Relaxed crystal structures

RaPtSi3 (I4mm), relaxed in r2SCAN:
{"group": "I4mm", "cell": {"a": 4.466, "c": 10.413}, "sites": [["Ra", "2a", 0, 0, 0], ["Pt", "2a", 0, 0, 0.3471], ["Si", "2a", 0, 0, 0.6187], ["Si", "4b", 0, 0.5, 0.2469]]}
